Relaxed surfaces of Cr3B4 (Immm)

Miller indices refer to the conventional cell with roughly a = 2.9 Å, b = 2.9 Å, c = 13.0 Å. A slab's termination, or an adsorbate's site, needn't be the most stable one. Unless it was free, the lattice is the bulk crystal's, which may come from another functional.

A (112) slab (24 B and 18 Cr atoms), relaxed in PBEsol:
42
Lattice="4.1042 0 0 -0.0265 6.7821 0 0 0 24.9159" pbc="T T F"
B 1.02 2.145 7.181
B 2.019 5.993 7.315
B 2.091 0.859 7.541
Cr 3.103 2.662 7.531
Cr 0.062 0.033 7.725
B 3.143 4.814 7.741
Cr 1.09 4.192 7.872
B 3.072 1.36 9.077
B -0.012 5.345 9.235
Cr 1.058 1.989 9.324
Cr 2.051 6.163 9.575
Cr 3.097 3.544 9.715
B 0.028 0.185 9.788
B 1.049 4.139 9.937
B 1.062 0.787 11.059
Cr 3.116 1.373 11.231
B 2.076 4.724 11.217
Cr 0.016 5.53 11.482
Cr 1.072 2.929 11.715
B 2.076 6.356 11.747
B 3.121 3.502 11.9
B 3.141 0.176 13.016
Cr 1.086 0.749 13.201
B 0.056 4.104 13.169
Cr 2.116 4.93 13.434
Cr 3.146 2.305 13.685
B 0.056 5.736 13.699
B 1.096 2.891 13.857
B 1.083 6.321 14.979
B 2.13 3.493 15.128
Cr 3.165 0.134 15.201
Cr 0.08 4.297 15.341
Cr 1.1 1.689 15.592
B 2.143 5.115 15.681
B 3.19 2.318 15.839
Cr 1.041 6.268 17.044
Cr 2.096 3.645 17.191
B 3.093 5.646 17.175
Cr 3.159 1.016 17.385
B 0.067 2.819 17.375
B 0.113 4.467 17.601
B 1.138 1.533 17.735

A (015) slab (24 B and 18 Cr atoms), relaxed in PBEsol:
42
Lattice="2.9207 0 0 -1.4604 9.6822 0 0 0 24.6833" pbc="T T F"
B 1.46 8.003 7.167
B 0 4.216 7.254
Cr 0 0.456 7.574
B 1.46 4.905 7.583
B 0 8.665 7.585
Cr 1.46 2.745 7.731
Cr 0 6.476 7.699
B 0 2.052 9.077
B 1.46 5.925 9.134
Cr 1.46 8.09 9.329
Cr 1.46 0.499 9.53
Cr 0 4.307 9.523
B 1.46 2.67 9.777
B 0 6.588 9.837
B 1.46 9.554 10.995
B 1.46 3.798 11.067
Cr 1.46 5.904 11.265
Cr 0 2.133 11.375
Cr 0 8.085 11.483
B 1.46 0.506 11.698
B 0 4.43 11.778
B 1.46 7.398 12.905
B 1.46 1.641 12.985
Cr 1.46 3.744 13.201
Cr 0 0.014 13.308
Cr 0 5.924 13.418
B 0 8.031 13.616
B 0 2.275 13.688
B 1.46 5.241 14.846
B 0 9.158 14.906
Cr 1.46 1.647 15.153
Cr 1.46 7.522 15.16
Cr 0 3.738 15.354
B 0 5.903 15.55
B 0 0.095 15.606
Cr 1.46 5.353 16.984
Cr 0 9.083 16.952
Cr 0 1.691 17.109
B 1.46 3.164 17.098
B 0 6.924 17.101
B 1.46 7.612 17.43
B 0 3.826 17.516

A (114) slab (24 B and 18 Cr atoms), relaxed in PBEsol:
42
Lattice="4.1042 0 0 1.9991 7.6569 0 0 0 23.8628" pbc="T T F"
B 1.988 1.48 7.149
Cr 3.06 7.314 7.325
B 3.09 0.251 7.439
B 5.042 4.351 7.698
Cr 4.102 2.218 7.767
B 2.03 3.039 7.755
Cr 3.027 4.788 8.172
Cr 5.034 6.181 8.829
B 4.076 0.388 8.877
B 2.997 6.698 9.246
Cr 2.041 1.101 9.393
B 3.01 3.153 9.399
B 4.075 1.832 9.798
Cr 0.998 3.693 9.782
Cr 3.049 5.049 10.621
B 4.06 6.935 10.598
B 5.105 5.585 10.924
Cr 0.001 0.002 11.091
B 1.012 2.08 11.171
B 2.054 0.722 11.537
Cr 3.062 2.595 11.505
B 2.024 5.835 12.326
Cr 5.12 3.962 12.358
B 3.066 4.477 12.692
Cr 4.077 6.555 12.772
B 3.077 0.973 12.939
Cr 1.028 1.508 13.242
B 2.017 7.279 13.265
Cr 3.08 2.864 14.081
B 4.107 4.725 14.065
B 1.067 3.404 14.464
Cr 2.036 5.456 14.47
B 3.08 7.516 14.617
Cr 3.148 0.376 15.034
B 4.106 6.169 14.986
Cr 1.051 1.769 15.691
B 2.048 3.519 16.107
Cr 4.08 4.339 16.096
B 3.14 2.206 16.165
B 5.092 6.306 16.424
Cr 3.017 6.9 16.537
B 2.09 5.077 16.713

A (017) slab (28 B and 21 Cr atoms), relaxed in PBEsol:
49
Lattice="2.9207 0 0 -1.4604 11.9844 0 0 0 25.1136" pbc="T T F"
B 0 7.628 7.254
Cr 1.46 6.169 7.551
B 1.46 8.243 7.685
B 1.46 11.324 7.793
Cr 0 9.754 8.089
B 0 11.908 8.321
Cr 0 1.37 8.527
B 0 5.063 8.612
Cr 1.46 3.535 9.008
B 1.46 8.962 9.405
B 1.46 5.617 9.464
Cr 0 7.304 9.521
Cr 1.46 11.054 9.945
B 0 9.488 10.205
B 0 2.679 10.254
Cr 1.46 1.082 10.491
B 1.46 6.526 10.937
B 1.46 3.177 11.046
Cr 0 4.848 11.006
Cr 1.46 8.584 11.509
B 0 7.031 11.738
B 0 0.236 11.835
Cr 0 10.684 12.064
B 1.46 4.102 12.494
B 1.46 0.754 12.619
Cr 0 2.428 12.557
Cr 1.46 6.157 13.049
B 0 4.62 13.278
B 1.46 9.809 13.376
Cr 0 8.256 13.605
Cr 0 0.008 14.108
B 1.46 1.679 14.067
B 0 10.315 14.176
Cr 1.46 3.774 14.623
B 0 2.177 14.859
B 1.46 7.352 14.908
Cr 0 5.786 15.168
Cr 1.46 9.536 15.593
B 0 11.223 15.649
B 0 7.878 15.708
Cr 1.46 1.321 16.106
B 1.46 11.777 16.501
Cr 0 3.486 16.587
B 1.46 4.932 16.793
Cr 1.46 7.086 17.025
B 0 5.517 17.321
B 0 8.597 17.429
Cr 0 10.671 17.563
B 1.46 9.212 17.86

A (001) slab (8 B and 6 Cr atoms), relaxed in PBEsol:
14
Lattice="2.8833 0 0 0 2.9207 0 0 0 25.5562" pbc="T T F"
Cr 0 1.46 7.254
B 1.442 0 7.614
B 1.442 1.46 8.662
Cr 0 0 9.563
B 1.442 1.46 10.391
B 1.442 0 11.337
Cr 0 1.46 11.974
Cr 1.442 0 13.582
B 0 1.46 14.219
B 0 0 15.165
Cr 1.442 1.46 15.993
B 0 0 16.894
B 0 1.46 17.942
Cr 1.442 0 18.302

A (019) slab (36 B and 27 Cr atoms), relaxed in PBEsol:
63
Lattice="2.9207 0 0 -1.4604 14.496 0 0 0 26.5303" pbc="T T F"
B 0 10.924 7.267
Cr 1.46 9.445 7.399
B 1.46 11.481 7.774
B 0 0.021 8.21
B 0 8.223 8.313
Cr 0 12.933 8.337
Cr 1.46 6.746 8.625
B 1.46 0.545 8.798
Cr 0 1.957 9.151
B 1.46 8.678 9.25
Cr 0 10.349 9.488
B 0 5.59 9.595
B 1.46 12.002 9.56
Cr 1.46 4.04 9.852
Cr 1.46 14.018 10.321
B 0 12.436 10.415
B 1.46 6.055 10.511
Cr 0 7.737 10.698
B 1.46 9.416 10.811
B 0 3.068 11.008
Cr 1.46 1.46 11.076
Cr 1.46 11.397 11.612
B 0 9.827 11.66
B 1.46 3.482 11.843
Cr 0 5.155 11.965
B 1.46 6.826 12.068
B 0 0.472 12.323
Cr 0 13.418 12.397
B 0 7.245 12.92
Cr 1.46 8.822 12.866
B 1.46 0.906 13.156
Cr 0 2.581 13.265
B 1.46 4.256 13.375
B 1.46 12.413 13.611
Cr 0 10.836 13.664
Cr 1.46 6.24 14.133
B 0 4.689 14.208
B 0 12.832 14.463
Cr 0 0.006 14.566
B 1.46 1.679 14.687
Cr 0 8.26 14.918
B 1.46 9.83 14.87
B 0 2.094 15.523
Cr 1.46 3.701 15.454
B 0 10.241 15.72
Cr 1.46 11.92 15.833
B 0 13.602 16.019
B 1.46 7.221 16.115
Cr 0 5.64 16.209
Cr 1.46 1.121 16.678
B 1.46 14.068 16.935
B 0 7.656 16.97
Cr 1.46 9.308 17.042
B 0 10.98 17.28
Cr 0 3.204 17.379
B 1.46 4.617 17.732
Cr 0 12.912 17.905
Cr 1.46 6.724 18.194
B 1.46 11.434 18.217
B 0 5.141 18.321
B 0 8.177 18.756
Cr 0 10.213 19.131
B 1.46 8.734 19.263

A (0 1 11) slab (40 B and 30 Cr atoms), relaxed in PBEsol:
70
Lattice="2.9207 0 0 -1.4604 17.1251 0 0 0 26.3545" pbc="T T F"
Cr 1.46 12.652 7.298
B 0 14.135 7.283
B 1.46 14.65 7.832
B 0 11.367 8.113
Cr 1.46 9.877 8.31
B 0 0.509 8.507
Cr 0 16.049 8.511
B 1.46 0.986 9.134
B 1.46 11.746 9.087
B 0 8.631 9.155
Cr 1.46 7.14 9.391
Cr 0 13.387 9.455
Cr 0 2.364 9.59
B 1.46 15.024 9.655
B 1.46 9.022 10.136
B 0 5.93 10.282
Cr 1.46 4.371 10.446
Cr 0 10.694 10.457
B 0 15.389 10.54
Cr 1.46 16.972 10.578
B 1.46 12.352 10.702
B 1.46 6.329 11.23
Cr 1.46 1.705 11.476
B 0 3.31 11.531
Cr 0 8.002 11.515
B 0 12.695 11.581
B 1.46 9.667 11.746
Cr 1.46 14.266 11.657
B 1.46 3.673 12.385
Cr 0 5.339 12.63
B 0 10.012 12.626
Cr 0 16.216 12.587
B 0 0.648 12.664
Cr 1.46 11.592 12.701
B 1.46 6.994 12.829
B 1.46 1.016 13.526
Cr 0 2.671 13.725
B 0 7.362 13.69
Cr 0 13.543 13.654
B 1.46 15.123 13.729
Cr 1.46 8.919 13.768
B 1.46 4.337 13.969
B 0 15.469 14.608
Cr 0 10.869 14.697
Cr 0 0.008 14.84
B 0 4.7 14.824
B 1.46 12.44 14.773
Cr 1.46 6.305 14.879
B 1.46 1.681 15.124
B 0 12.783 15.653
Cr 0 8.163 15.776
B 1.46 9.746 15.815
Cr 1.46 3.639 15.908
Cr 1.46 14.441 15.897
B 0 2.08 16.073
B 0 16.113 16.219
B 0 10.111 16.699
Cr 0 5.646 16.765
Cr 1.46 11.748 16.899
Cr 1.46 0.87 16.963
B 1.46 7.024 17.22
B 1.46 16.504 17.199
B 0 13.389 17.267
B 0 7.501 17.847
Cr 1.46 9.086 17.844
Cr 0 15.258 18.044
B 1.46 13.768 18.241
B 0 10.485 18.523
B 1.46 11 19.072
Cr 0 12.484 19.056

A (0 1 13) slab (48 B and 36 Cr atoms), relaxed in PBEsol:
84
Lattice="2.9207 0 0 -1.4604 19.825 0 0 0 27.2902" pbc="T T F"
Cr 0 19.249 7.32
B 0 0.905 7.389
B 1.46 1.386 7.966
B 1.46 17.931 8.069
Cr 0 16.434 8.175
Cr 0 2.742 8.722
B 1.46 4.322 8.801
B 1.46 15.151 8.952
Cr 0 13.657 9.086
B 0 18.25 9.062
Cr 0 0.038 9.519
B 0 4.765 9.453
B 1.46 1.656 9.809
B 1.46 12.378 9.875
Cr 1.46 6.115 9.979
Cr 0 10.881 10.03
B 0 15.482 9.952
Cr 1.46 17.124 10.366
B 0 1.972 10.713
B 0 18.762 10.709
Cr 1.46 3.55 10.834
Cr 0 8.068 10.938
B 1.46 9.629 10.857
B 0 12.72 10.872
Cr 1.46 14.383 11.27
B 0 16.025 11.596
B 1.46 19.054 11.608
Cr 1.46 0.791 11.769
Cr 0 5.354 11.827
B 0 9.98 11.824
B 1.46 6.953 11.966
Cr 1.46 11.639 12.194
B 0 13.289 12.511
B 1.46 16.324 12.494
Cr 0 17.893 12.665
Cr 0 2.686 12.801
B 0 7.27 12.837
B 1.46 4.236 12.958
Cr 1.46 8.921 13.169
B 1.46 13.589 13.407
B 0 10.56 13.454
Cr 0 15.166 13.557
Cr 1.46 19.778 13.733
B 0 4.558 13.836
B 1.46 1.53 13.883
Cr 1.46 6.198 14.121
B 1.46 10.883 14.332
B 0 7.848 14.453
Cr 0 12.432 14.49
Cr 1.46 17.051 14.626
B 0 1.829 14.779
B 0 18.62 14.796
Cr 1.46 3.479 15.096
B 1.46 8.166 15.324
B 0 5.138 15.467
Cr 0 9.764 15.463
Cr 1.46 14.327 15.521
B 0 15.889 15.682
B 1.46 18.919 15.695
Cr 1.46 0.735 16.02
B 0 2.398 16.418
B 1.46 5.489 16.434
Cr 0 7.051 16.353
Cr 1.46 11.568 16.456
B 0 13.147 16.578
B 1.46 16.182 16.581
Cr 0 17.819 16.924
Cr 0 4.238 17.26
Cr 1.46 9.003 17.311
B 1.46 19.461 17.339
B 1.46 2.74 17.415
B 1.46 13.462 17.481
B 0 10.354 17.837
Cr 0 15.081 17.771
Cr 0 1.462 18.204
B 1.46 16.694 18.229
B 0 19.793 18.338
B 1.46 10.797 18.489
Cr 0 12.376 18.568
Cr 1.46 18.509 19.115
B 0 17.013 19.221
B 1.46 13.732 19.324
B 0 14.213 19.901
Cr 1.46 15.695 19.97

A (109) slab (36 B and 27 Cr atoms), relaxed in PBEsol:
63
Lattice="2.8833 0 0 1.4417 14.647 0 0 0 25.2724" pbc="T T F"
B 2.883 4.828 7.192
B 2.883 3.167 7.324
Cr 1.442 6.447 7.326
B 1.442 14.541 7.6
Cr 1.442 1.501 7.714
Cr 2.883 11.249 7.849
B 1.442 12.748 7.806
B 2.883 7.605 8.314
Cr 1.442 9.189 8.542
B 2.883 5.842 8.614
Cr 1.442 4.14 8.833
B 2.883 2.477 8.918
Cr 2.883 13.785 8.955
B 2.883 0.727 9.147
B 2.883 10.187 9.728
Cr 1.442 11.797 9.795
B 2.883 8.452 9.873
Cr 1.442 6.767 10.047
B 2.883 5.095 10.184
Cr 1.442 1.804 10.337
B 2.883 3.36 10.413
B 2.883 12.834 11.009
Cr 1.442 14.408 11.133
B 2.883 11.097 11.217
Cr 1.442 9.408 11.329
B 2.883 7.71 11.434
Cr 1.442 4.397 11.579
B 2.883 5.985 11.673
B 1.442 0.794 12.334
Cr 2.883 2.364 12.424
B 2.883 13.715 12.52
Cr 1.442 12.026 12.636
Cr 1.442 7.041 12.849
B 2.883 10.337 12.753
B 2.883 8.611 12.938
B 1.442 3.42 13.599
Cr 2.883 5.008 13.693
B 1.442 1.695 13.839
Cr 1.442 14.645 13.943
Cr 1.442 9.644 14.14
B 2.883 12.955 14.055
B 2.883 11.218 14.264
B 1.442 6.045 14.859
Cr 2.883 7.601 14.935
B 1.442 4.311 15.088
Cr 2.883 2.638 15.225
B 1.442 0.953 15.399
Cr 1.442 12.255 15.478
B 2.883 13.865 15.544
B 1.442 8.678 16.125
Cr 2.883 10.267 16.318
Cr 2.883 5.265 16.439
B 1.442 6.928 16.354
Cr 2.883 0.216 16.73
B 1.442 3.563 16.658
B 1.442 1.801 16.959
Cr 2.883 12.803 17.424
B 1.442 11.304 17.466
Cr 2.883 7.904 17.558
B 1.442 9.511 17.672
Cr 2.883 2.958 17.946
B 1.442 6.238 17.949
B 1.442 4.577 18.08

A (116) slab (28 B and 21 Cr atoms), relaxed in PBEsol:
49
Lattice="4.1042 0 0 -0.0794 8.9263 0 0 0 25.0281" pbc="T T F"
Cr 1.036 6.578 7.297
B 3.068 7.026 7.514
B 1.975 8.316 7.485
Cr -0.009 8.921 8.238
B 2.094 0.791 8.385
B 0.993 2.079 8.57
Cr 3.033 5.104 8.689
B 0.989 5.473 8.99
B -0.051 6.889 8.968
Cr 3.084 2.429 9.111
Cr 2.001 7.518 9.612
B 3.065 0.585 10.005
Cr 1.003 3.626 10.066
B -0.056 8.135 10.147
B 2.017 5.479 10.421
Cr 1.054 1.037 10.488
B 3.062 4.1 10.522
Cr -0.016 6.089 11.06
B 0.985 8.11 11.539
Cr 3.092 2.215 11.561
B 2.021 6.713 11.627
B 0.001 4.06 11.915
B 1.046 2.673 11.987
Cr 3.033 8.56 11.962
Cr 2.052 4.681 12.514
B 3.058 6.689 13.041
Cr 1.071 0.803 13.066
B -0.001 5.302 13.113
B 2.083 2.649 13.401
B 3.119 1.252 13.489
Cr 1.012 7.147 13.467
Cr 0.016 3.274 13.968
B 1.043 5.262 14.506
Cr 3.05 8.326 14.54
B 2.087 3.884 14.607
B 0.056 1.228 14.881
Cr 3.101 5.737 14.962
B 1.039 8.777 15.023
Cr 2.103 1.845 15.416
Cr 1.02 6.933 15.917
B 3.115 3.89 16.038
B 0.051 2.473 16.06
Cr 1.071 4.259 16.34
B 3.112 7.284 16.458
B 2.01 8.571 16.643
Cr 0.009 0.441 16.79
B 2.129 1.047 17.543
B 1.036 2.336 17.514
Cr 3.068 2.785 17.731
